Relaxed surfaces of NiBe (Pm-3m)

Miller indices refer to the conventional cell with roughly a = 2.6 Å. A slab's termination, or an adsorbate's site, needn't be the most stable one. Unless it was free, the lattice is the bulk crystal's, which may come from another functional.

A (110) slab with CO added as an adsorbate (Be16CNi16O), relaxed in RPBE with the first 16 atoms held:
34
Lattice="5.2666 3.7241 0 -5.2666 3.7241 0 0 0 19.5661" pbc="T T F"
Be -3.95 3.724 5.732
Be -1.317 3.724 5.732
Be 1.317 3.724 5.732
Be 3.95 3.724 5.732
Ni -2.633 1.862 5.794
Ni 0 1.862 5.794
Ni 2.633 1.862 5.794
Ni 0 5.586 5.794
Ni 0 0 7.606
Be -1.317 1.862 7.601
Be 1.317 1.862 7.601
Ni -2.633 3.724 7.606
Ni 0 3.724 7.606
Ni 2.633 3.724 7.606
Be -1.317 5.586 7.601
Be 1.317 5.586 7.601
Ni 0 1.834 9.467
Ni -2.633 1.862 9.455
Ni 2.633 1.862 9.455
Be -3.955 3.724 9.48
Be -1.309 3.724 9.465
Be 1.309 3.724 9.465
Be 3.955 3.724 9.481
Ni 0 5.615 9.467
Be -1.319 1.874 11.317
Be 1.319 1.876 11.316
Ni -2.614 3.724 11.27
Ni 0 3.724 11.257
Ni 2.615 3.724 11.271
Be -1.319 5.574 11.317
Be 1.319 5.572 11.316
Ni -5.265 3.724 11.414
C -5.24 3.725 13.18
O -5.223 3.725 14.338

A (110) slab with CO added as an adsorbate (Be16CNi16O), relaxed in RPBE with the first 16 atoms held:
34
Lattice="5.2666 3.7241 0 -5.2666 3.7241 0 0 0 19.5661" pbc="T T F"
Be -3.95 3.724 5.732
Be -1.317 3.724 5.732
Be 1.317 3.724 5.732
Be 3.95 3.724 5.732
Ni -2.633 1.862 5.794
Ni 0 1.862 5.794
Ni 2.633 1.862 5.794
Ni 0 5.586 5.794
Ni 0 0 7.606
Be -1.317 1.862 7.601
Be 1.317 1.862 7.601
Ni -2.633 3.724 7.606
Ni 0 3.724 7.606
Ni 2.633 3.724 7.606
Be -1.317 5.586 7.601
Be 1.317 5.586 7.601
Be -3.95 3.724 9.437
Ni 0.004 1.847 9.462
Ni -2.637 1.877 9.463
Be -1.313 3.724 9.475
Be 1.317 3.724 9.481
Be 3.946 3.724 9.476
Ni -2.637 5.571 9.463
Ni 0.004 5.601 9.463
Be -1.316 1.862 11.338
Be 1.317 1.916 11.335
Ni -5.205 3.724 11.34
Ni -2.694 3.724 11.34
Ni -0.021 3.724 11.275
Ni 2.654 3.724 11.275
Be 1.317 5.532 11.336
Be -1.317 5.586 11.338
C -3.952 3.721 12.803
O -3.95 3.719 13.982
